Relaxed structures: Cmcm InI(001) on I4122 CdAs2(100)

5 cells of InI(001) on 4 of CdAs2(100), with [310] along [001]; the film is strained by +2.4% and −4.1% in the plane and +0.0% along its normal. The learned potential PET-MAD placed the film on the substrate, for up to three pairs of terminations. DFT then relaxed up to 6 Å on each side of the interface, with the rest of the substrate held and the rest of the film rigid, and the same atoms of each slab alone.

The interface (96 As, 48 Cd, 50 I and 50 In atoms), relaxed in r2SCAN+rVV10:
244
Lattice="9.4017 0 0 0 15.9936 0 0 0 60.48" pbc="T T F"
Cd 0.081 0.507 6.876
Cd 4.782 0.507 6.876
Cd 0.081 8.504 6.876
Cd 4.782 8.504 6.876
As 1.991 2.208 6.964
As 6.692 2.208 6.964
As 1.991 10.205 6.964
As 6.692 10.205 6.964
As 0.592 3.607 8.403
As 5.293 3.607 8.403
As 0.592 11.603 8.403
As 5.293 11.603 8.403
As 2.851 0.548 8.576
As 7.552 0.548 8.576
As 2.851 8.545 8.576
As 7.552 8.545 8.576
As 4.163 2.097 9.972
As 8.864 2.097 9.972
As 4.163 10.094 9.972
As 8.864 10.094 9.972
Cd 2.3 4.062 10.39
Cd 7.001 4.062 10.39
Cd 2.3 12.059 10.39
Cd 7.001 12.059 10.39
Cd 1.089 0.09 10.654
Cd 5.79 0.09 10.654
Cd 1.089 8.087 10.654
Cd 5.79 8.087 10.654
As 4.107 5.995 11.015
As 8.808 5.995 11.015
As 4.107 13.991 11.015
As 8.808 13.991 11.015
As 0.588 4.482 12.513
As 5.288 4.482 12.513
As 2.938 7.513 12.513
As 7.639 7.513 12.513
As 0.588 12.479 12.513
As 5.288 12.479 12.513
As 2.938 15.51 12.513
As 7.639 15.51 12.513
As 1.763 5.998 14.028
As 6.464 5.998 14.028
As 1.763 13.994 14.028
As 6.464 13.994 14.028
Cd 0 0 14.512
Cd 4.701 0 14.512
Cd 3.526 3.998 14.512
Cd 8.226 3.998 14.512
Cd 0 7.997 14.512
Cd 4.701 7.997 14.512
Cd 3.526 11.995 14.512
Cd 8.226 11.995 14.512
As 1.763 1.999 14.996
As 6.464 1.999 14.996
As 1.763 9.996 14.996
As 6.464 9.996 14.996
As 2.938 0.484 16.511
As 7.639 0.484 16.511
As 0.588 3.515 16.511
As 5.288 3.515 16.511
As 2.938 8.481 16.511
As 7.639 8.481 16.511
As 0.588 11.511 16.511
As 5.288 11.511 16.511
As 4.113 1.999 18.026
As 8.814 1.999 18.026
As 4.113 9.996 18.026
As 8.814 9.996 18.026
Cd 1.175 0 18.51
Cd 5.876 0 18.51
Cd 2.35 3.998 18.51
Cd 7.051 3.998 18.51
Cd 1.175 7.997 18.51
Cd 5.876 7.997 18.51
Cd 2.35 11.995 18.51
Cd 7.051 11.995 18.51
As 4.113 5.998 18.994
As 8.814 5.998 18.994
As 4.113 13.994 18.994
As 8.814 13.994 18.994
As 0.588 4.482 20.51
As 5.288 4.482 20.51
As 2.938 7.513 20.51
As 7.639 7.513 20.51
As 0.588 12.479 20.51
As 5.288 12.479 20.51
As 2.938 15.51 20.51
As 7.639 15.51 20.51
As 1.763 5.998 22.025
As 6.464 5.998 22.025
As 1.763 13.994 22.025
As 6.464 13.994 22.025
Cd 0 0 22.509
Cd 4.701 0 22.509
Cd 3.526 3.998 22.509
Cd 8.226 3.998 22.509
Cd 0 7.997 22.509
Cd 4.701 7.997 22.509
Cd 3.526 11.995 22.509
Cd 8.226 11.995 22.509
As 1.763 1.999 22.993
As 6.464 1.999 22.993
As 1.763 9.996 22.993
As 6.464 9.996 22.993
As 2.938 0.484 24.508
As 7.639 0.484 24.508
As 0.588 3.515 24.508
As 5.288 3.515 24.508
As 2.938 8.481 24.508
As 7.639 8.481 24.508
As 0.588 11.511 24.508
As 5.288 11.511 24.508
As 4.111 2 26.021
As 8.811 2.005 26.008
As 4.122 9.984 26.033
As 8.815 9.996 26.022
Cd 2.375 4.026 26.432
Cd 7.088 4.067 26.416
Cd 2.4 12.046 26.416
Cd 7.069 12.064 26.435
Cd 1.166 0.005 26.494
Cd 1.167 7.952 26.489
Cd 5.931 0.108 26.608
Cd 5.955 8.063 26.656
As 4.094 6.02 26.986
As 8.83 6.002 27.008
As 4.111 14.049 27.019
As 8.77 14.047 26.984
As 0.513 4.274 28.406
As 0.493 12.377 28.412
As 5.423 4.606 28.466
As 7.788 7.63 28.531
As 7.799 15.769 28.455
As 2.735 7.185 28.626
As 5.466 12.746 28.56
As 2.796 15.398 28.567
As 6.396 6.276 29.966
As 1.675 13.787 30.026
As 6.463 14.473 29.999
As 1.797 5.472 30.098
In 3.966 9.008 30.152
Cd 3.585 11.897 30.187
In 4.585 0.639 30.277
Cd 3.766 3.555 30.261
Cd 8.013 4.197 30.286
Cd 8.198 12.47 30.441
I 8.363 2.018 32.027
I 1.496 8.742 32.159
In 9.129 6.253 32.337
I 6.748 11.042 32.343
In 2.18 2.539 32.669
In 1.282 12.376 32.744
I 3.407 15.02 32.693
I 4.89 4.832 32.778
In 3.763 7.289 34.581
In 5.649 13.64 34.646
In 7.281 3.973 34.719
I 9.14 14.44 34.706
I 1.529 4.894 34.776
I 7.323 7.873 34.77
In 9.086 10.371 34.817
I 3.481 11.279 34.769
I 5.38 1.524 34.984
In 1.712 0.724 35.087
I 8.836 2.038 37.134
In 3.172 2.723 37.136
I 5.075 5.237 37.134
In 8.813 5.922 37.136
I 1.315 8.436 37.134
In 5.052 9.121 37.136
I 6.956 11.634 37.134
In 1.291 12.319 37.136
I 3.195 14.833 37.134
In 6.932 15.518 37.136
In 1.66 0.935 39.492
I 5.395 1.614 39.489
In 7.301 4.133 39.492
I 1.635 4.812 39.489
In 3.54 7.332 39.492
I 7.276 8.011 39.489
In 9.181 10.531 39.492
I 3.515 11.21 39.489
In 5.42 13.73 39.492
I 9.156 14.408 39.489
I 8.836 2.038 41.846
In 3.172 2.723 41.848
I 5.075 5.237 41.846
In 8.813 5.922 41.848
I 1.315 8.436 41.846
In 5.052 9.121 41.848
I 6.956 11.634 41.846
In 1.291 12.319 41.848
I 3.195 14.833 41.846
In 6.932 15.518 41.848
In 1.66 0.935 44.204
I 5.395 1.614 44.201
In 7.301 4.133 44.204
I 1.635 4.812 44.201
In 3.54 7.332 44.204
I 7.276 8.011 44.201
In 9.181 10.531 44.204
I 3.515 11.21 44.201
In 5.42 13.73 44.204
I 9.156 14.408 44.201
I 8.836 2.038 46.558
In 3.172 2.723 46.56
I 5.075 5.237 46.558
In 8.813 5.922 46.56
I 1.315 8.436 46.558
In 5.052 9.121 46.56
I 6.956 11.634 46.558
In 1.291 12.319 46.56
I 3.195 14.833 46.558
In 6.932 15.518 46.56
In 1.66 0.935 48.916
I 5.395 1.614 48.913
In 7.301 4.133 48.916
I 1.635 4.812 48.913
In 3.54 7.332 48.916
I 7.276 8.011 48.913
In 9.181 10.531 48.916
I 3.515 11.21 48.913
In 5.42 13.73 48.916
I 9.156 14.408 48.913
I 8.808 2.006 51.309
I 5.047 5.205 51.309
I 1.286 8.403 51.309
I 6.927 11.602 51.309
I 3.167 14.801 51.309
In 3.173 2.701 51.386
In 8.814 5.9 51.386
In 5.053 9.098 51.386
In 1.292 12.297 51.386
In 6.933 15.496 51.386
In 1.57 0.777 53.566
In 7.211 3.976 53.566
In 3.45 7.174 53.566
In 9.091 10.373 53.566
In 5.33 13.572 53.566
I 5.282 1.455 53.668
I 1.521 4.654 53.668
I 7.162 7.852 53.668
I 3.401 11.051 53.668
I 9.042 14.25 53.668

The strained slab of Cmcm InI(001) alone (50 I and 50 In atoms), relaxed in r2SCAN+rVV10:
100
Lattice="9.4017 0 0 0 15.9936 0 0 0 34.56" pbc="T T F"
I 8.886 2.084 6.668
I 5.127 5.284 6.668
I 1.368 8.48 6.668
I 7.009 11.677 6.674
I 3.249 14.882 6.664
In 3.209 2.816 6.801
In 8.853 6.011 6.802
In 5.092 9.207 6.805
In 1.334 12.412 6.802
In 6.97 15.608 6.803
In 1.675 0.818 8.931
In 7.315 4.016 8.932
In 3.554 7.216 8.933
In 9.197 10.415 8.932
In 5.436 13.613 8.933
I 5.404 1.567 9.03
I 1.645 4.767 9.03
I 7.287 7.965 9.031
I 3.525 11.165 9.03
I 9.167 14.363 9.029
I 8.81 1.963 11.394
In 3.146 2.648 11.396
I 5.05 5.162 11.394
In 8.787 5.847 11.396
I 1.289 8.36 11.394
In 5.026 9.045 11.396
I 6.93 11.559 11.394
In 1.266 12.244 11.396
I 3.169 14.758 11.394
In 6.907 15.443 11.396
I 5.369 1.538 13.75
I 1.609 4.737 13.75
I 7.25 7.936 13.75
I 3.489 11.134 13.75
I 9.13 14.333 13.75
In 1.634 0.86 13.753
In 7.275 4.058 13.753
In 3.514 7.257 13.753
In 9.155 10.456 13.753
In 5.394 13.654 13.753
I 8.81 1.963 16.106
In 3.146 2.648 16.108
I 5.05 5.162 16.106
In 8.787 5.847 16.108
I 1.289 8.36 16.106
In 5.026 9.045 16.108
I 6.93 11.559 16.106
In 1.266 12.244 16.108
I 3.169 14.758 16.106
In 6.907 15.443 16.108
In 1.634 0.86 18.465
I 5.369 1.538 18.462
In 7.275 4.058 18.465
I 1.609 4.737 18.462
In 3.514 7.257 18.465
I 7.25 7.936 18.462
In 9.155 10.456 18.465
I 3.489 11.134 18.462
In 5.394 13.654 18.465
I 9.13 14.333 18.462
I 8.81 1.963 20.818
In 3.146 2.648 20.82
I 5.05 5.162 20.818
In 8.787 5.847 20.82
I 1.289 8.36 20.818
In 5.026 9.045 20.82
I 6.93 11.559 20.818
In 1.266 12.244 20.82
I 3.169 14.758 20.818
In 6.907 15.443 20.82
In 1.634 0.86 23.177
I 5.369 1.538 23.174
In 7.275 4.058 23.177
I 1.609 4.737 23.174
In 3.514 7.257 23.177
I 7.25 7.936 23.174
In 9.155 10.456 23.177
I 3.489 11.134 23.174
In 5.394 13.654 23.177
I 9.13 14.333 23.174
I 8.782 1.931 25.569
In 3.147 2.626 25.646
I 5.021 5.129 25.569
In 8.788 5.824 25.646
I 1.26 8.328 25.569
In 5.027 9.023 25.646
I 6.901 11.527 25.569
In 1.267 12.222 25.646
I 3.141 14.726 25.569
In 6.908 15.421 25.646
In 1.544 0.702 27.826
In 7.185 3.9 27.826
In 3.424 7.099 27.826
In 9.065 10.298 27.826
In 5.304 13.496 27.826
I 5.256 1.38 27.928
I 1.495 4.578 27.928
I 7.136 7.777 27.928
I 3.375 10.976 27.928
I 9.016 14.174 27.928
